Relaxed structures from a DFT study of Al on Zr's site in a stack of monoclinic ZrO2(010) between TiN(001) electrodes with 5.5 more O per nm²

They can include metastable forms and reference structures, such as a clean host or a free molecule. Learned potentials proposed many of the starting structures, and made any amorphous part.

A periodic cell (N60O124Ti60Zr56), relaxed in r2SCAN:
300
Lattice="10.6607 0 0 3.6445 10.1684 0 0.5174 -0.2549 30.6042" pbc="T T T"
Ti 5.848 7.709 0.017
N 11.258 2.259 0.132
N 11.973 6.404 0.149
Ti 9.886 6.66 0.064
N 6.136 9.854 0.118
N 8.948 0.423 0.209
N 4.855 1.318 0.159
N 7.233 3.037 0.172
N 3.069 3.891 0.202
N 5.425 5.628 0.199
N 7.859 7.242 0.239
N 3.696 8.143 0.199
N 10.24 8.946 0.234
N 9.583 4.7 0.265
Ti 11.341 2.158 2.146
N 0.382 0.087 2.234
Ti 8.992 0.504 2.205
N 6.901 0.923 2.207
Ti 4.817 1.351 2.194
N 2.751 1.767 2.212
N 9.28 2.593 2.228
Ti 7.229 3.019 2.231
N 5.137 3.47 2.181
Ti 3.053 3.833 2.232
N 11.672 4.291 2.18
N 7.518 5.144 2.234
N 3.384 6.027 2.19
N 9.919 6.822 2.225
N 5.779 7.725 2.199
Ti 3.704 8.194 2.217
N 12.297 8.54 2.201
N 8.165 9.391 2.174
Ti 6.075 9.89 2.183
Ti 9.601 4.665 2.267
Ti 5.439 5.584 2.266
Ti 11.99 6.418 2.252
Ti 7.854 7.254 2.28
Ti 10.244 8.987 2.27
N 4.824 1.341 4.322
Ti 2.751 1.752 4.344
N 11.362 2.182 4.343
N 7.217 3.036 4.328
Ti 5.131 3.455 4.332
N 3.078 3.881 4.334
Ti 11.694 4.277 4.311
N 5.46 5.59 4.343
Ti 3.392 6.019 4.309
N 11.986 6.418 4.341
Ti 5.772 7.725 4.309
N 3.705 8.138 4.349
N 10.225 8.961 4.346
Ti 8.153 9.399 4.295
N 6.087 9.825 4.333
Ti 0.377 0.091 4.378
N 8.973 0.496 4.351
Ti 6.907 0.918 4.361
Ti 9.302 2.591 4.392
N 9.607 4.713 4.362
Ti 7.525 5.149 4.356
Ti 9.915 6.831 4.359
N 7.842 7.272 4.368
Ti 12.297 8.555 4.354
Ti 4.808 1.299 6.433
Ti 7.232 3.041 6.413
N 5.16 3.458 6.449
Ti 5.452 5.63 6.427
Ti 12.013 6.391 6.449
Ti 10.183 8.974 6.432
N 0.367 0.088 6.512
Ti 8.979 0.503 6.46
N 6.9 0.918 6.484
N 2.769 1.753 6.48
Ti 11.383 2.212 6.524
N 9.301 2.602 6.532
Ti 3.06 3.891 6.459
N 11.689 4.301 6.456
Ti 9.646 4.686 6.457
N 7.546 5.149 6.471
N 3.4 6.021 6.507
N 9.907 6.829 6.492
Ti 7.805 7.31 6.46
N 5.766 7.709 6.484
Ti 3.731 8.127 6.464
N 12.288 8.56 6.481
N 8.144 9.388 6.463
Ti 6.094 9.797 6.516
N 4.883 1.391 8.414
N 3.154 3.835 8.414
N 5.503 5.534 8.413
N 11.97 6.487 8.421
N 11.386 2.202 8.548
N 7.22 3.037 8.499
N 9.633 4.668 8.541
N 7.831 7.289 8.546
N 3.673 8.176 8.524
N 10.187 8.968 8.465
N 6.008 9.806 8.479
N 8.95 0.49 8.591
Ti 6.886 0.963 8.638
Ti 5.18 3.477 8.594
Ti 9.95 6.723 8.636
Ti 9.263 2.653 8.74
Ti 7.491 5.129 8.727
Ti 12.226 8.549 8.691
Ti 0.333 0.097 8.791
Ti 3.436 6.093 8.819
Ti 2.911 1.646 8.986
Ti 5.758 7.686 9.034
Ti 8.251 9.256 9.059
Ti 11.895 4.197 9.168
O 3.724 0.556 10.317
O 2.447 5.391 10.287
O 4.605 6.64 10.349
O 7.506 5.007 10.534
O 10.093 6.39 10.499
O 6.929 1.028 10.591
O 2.412 2.65 10.585
O 5.063 3.466 10.562
O 12.006 8.631 10.57
O 10.843 0.389 10.653
O 9.139 2.484 10.738
O 6.397 8.326 10.695
O 9.021 8.789 10.75
O 11.074 4.037 10.842
Zr 8.812 0.338 11.435
Zr 9.214 4.691 11.522
Zr 3.494 4.383 11.636
Zr 11.426 2.21 11.879
Zr 6.272 2.48 11.968
Zr 10.573 7.668 11.99
Zr 7.763 9.76 11.959
Zr 5.286 7.331 12.143
O 4.802 1.297 12.841
O 3.653 6.134 12.751
O 9.072 6.307 12.825
O 9.997 1.115 12.97
O 7.629 3.666 13.024
O 2.069 1.015 13.139
O 2.238 3.583 13.059
O 12.034 8.89 13.052
O 7.426 1.117 13.154
O 10.269 3.637 13.168
O 4.929 3.719 13.178
O 4.133 8.624 13.169
O 11.622 6.34 13.294
O 6.715 8.636 13.265
O 9.353 8.843 13.258
O 6.363 6.183 13.407
Zr 13.287 7.417 14.053
Zr 3.509 2.288 14.193
Zr 8.882 2.345 14.19
Zr 8.028 7.31 14.249
Zr 6.204 4.568 14.648
Zr 11.537 4.65 14.577
Zr 5.307 9.659 14.603
Zr 10.725 9.711 14.642
O 3.39 0.591 15.324
O 2.57 5.703 15.282
O 8.698 0.656 15.411
O 7.901 5.649 15.4
O 2.099 3.216 15.685
O 4.754 3.203 15.691
O 7.432 3.179 15.72
O 10.113 3.241 15.697
O 3.881 8.309 15.677
O 9.242 8.285 15.733
O 11.897 8.309 15.693
O 6.553 8.298 15.777
O 0.736 0.645 16.002
O 6.04 0.642 16.001
O 10.584 5.712 16.035
O 5.243 5.685 16.061
Zr 3.519 4.621 16.753
Zr 8.89 4.583 16.823
Zr 8.002 9.675 16.787
Zr 13.348 9.686 16.773
Zr 6.151 2.313 17.231
Zr 11.498 2.326 17.217
Zr 5.299 7.408 17.232
Zr 10.645 7.412 17.226
O 4.44 1.232 17.931
O 9.793 1.241 17.944
O 3.565 6.33 17.908
O 8.937 6.319 17.941
O 2.27 3.708 18.251
O 4.935 3.71 18.338
O 7.604 3.698 18.282
O 10.277 3.712 18.345
O 4.086 8.801 18.341
O 6.753 8.791 18.294
O 9.415 8.8 18.347
O 12.082 8.789 18.256
O 1.783 1.235 18.666
O 7.105 1.23 18.677
O 6.245 6.322 18.694
O 11.58 6.326 18.697
Zr 3.499 2.321 19.385
Zr 8.837 2.306 19.396
Zr 7.982 7.397 19.399
Zr 13.313 7.405 19.393
Zr 6.213 4.597 19.836
Zr 11.546 4.605 19.835
Zr 5.364 9.685 19.837
Zr 10.687 9.681 19.836
O 3.448 0.594 20.535
O 8.773 0.591 20.538
O 2.628 5.67 20.523
O 7.95 5.665 20.53
O 2.114 3.211 20.941
O 4.778 3.202 20.88
O 10.101 3.207 20.877
O 3.93 8.286 20.882
O 9.257 8.283 20.885
O 11.923 8.287 20.936
O 7.444 3.21 20.971
O 6.59 8.288 20.952
O 0.763 0.603 21.275
O 6.118 0.585 21.298
O 5.293 5.665 21.315
O 10.613 5.668 21.308
Zr 3.561 4.591 22.004
Zr 8.886 4.589 22.017
Zr 8.024 9.673 22.002
Zr 13.369 9.682 21.996
Zr 6.175 2.322 22.444
Zr 11.497 2.336 22.435
Zr 10.651 7.398 22.434
Zr 5.33 7.39 22.457
O 4.473 1.215 23.149
O 8.922 6.32 23.149
O 9.789 1.224 23.189
O 3.602 6.307 23.155
O 2.293 3.719 23.496
O 7.642 3.708 23.549
O 10.297 3.719 23.54
O 4.078 8.774 23.532
O 6.752 8.769 23.491
O 9.417 8.78 23.541
O 12.081 8.793 23.471
O 4.967 3.698 23.561
O 1.811 1.23 23.815
O 7.143 1.263 23.888
O 6.253 6.296 23.937
O 11.615 6.313 23.887
Zr 3.511 2.303 24.589
Zr 8.88 2.328 24.647
Zr 7.961 7.367 24.615
Zr 13.296 7.374 24.596
Zr 5.304 9.724 25.022
Zr 10.667 9.711 24.979
Zr 6.265 4.563 25.108
Zr 11.592 4.62 25.082
O 3.328 0.611 25.746
O 7.914 5.715 25.836
O 8.633 0.698 25.885
O 2.61 5.684 25.882
O 4.824 3.13 26.09
O 2.182 3.173 26.141
O 10.208 3.276 26.059
O 3.836 8.302 26.059
O 9.193 8.282 26.099
O 11.882 8.384 26.094
O 6.485 8.338 26.189
O 5.871 0.535 26.346
O 11.241 0.673 26.318
O 7.519 3.239 26.313
O 10.562 5.837 26.413
O 5.193 5.606 26.473
Zr 7.889 9.647 27.218
Zr 13.309 9.678 27.249
Zr 3.606 4.423 27.284
Zr 9.073 4.67 27.274
Zr 5.12 7.339 27.533
Zr 6.213 2.113 27.56
Zr 11.564 2.257 27.639
Zr 10.587 7.645 27.599
O 4.433 1.134 28.385
O 4.204 8.931 28.472
O 10.036 3.319 28.587
O 2.067 3.786 28.64
O 12.262 8.385 28.645
O 2.087 0.813 28.674
O 7.446 0.965 28.694
O 10.215 0.986 28.705
O 5.293 3.512 28.715
O 3.902 5.993 28.675
O 9.153 8.793 28.677
O 7.779 4.838 28.78
O 10.154 6.165 28.829
O 6.583 7.624 28.797
Ti 0.768 -0.11 29.966
Ti 3.37 1.24 30.053
Ti 9.807 2.405 30.257
Ti 7.402 0.769 30.49
Ti 12.314 4.015 30.539
Ti 7.973 4.894 30.539
Ti 5.534 3.338 30.586
Ti 3.906 5.898 30.581
Ti 12.691 8.301 30.557
Ti 8.823 9.021 30.595
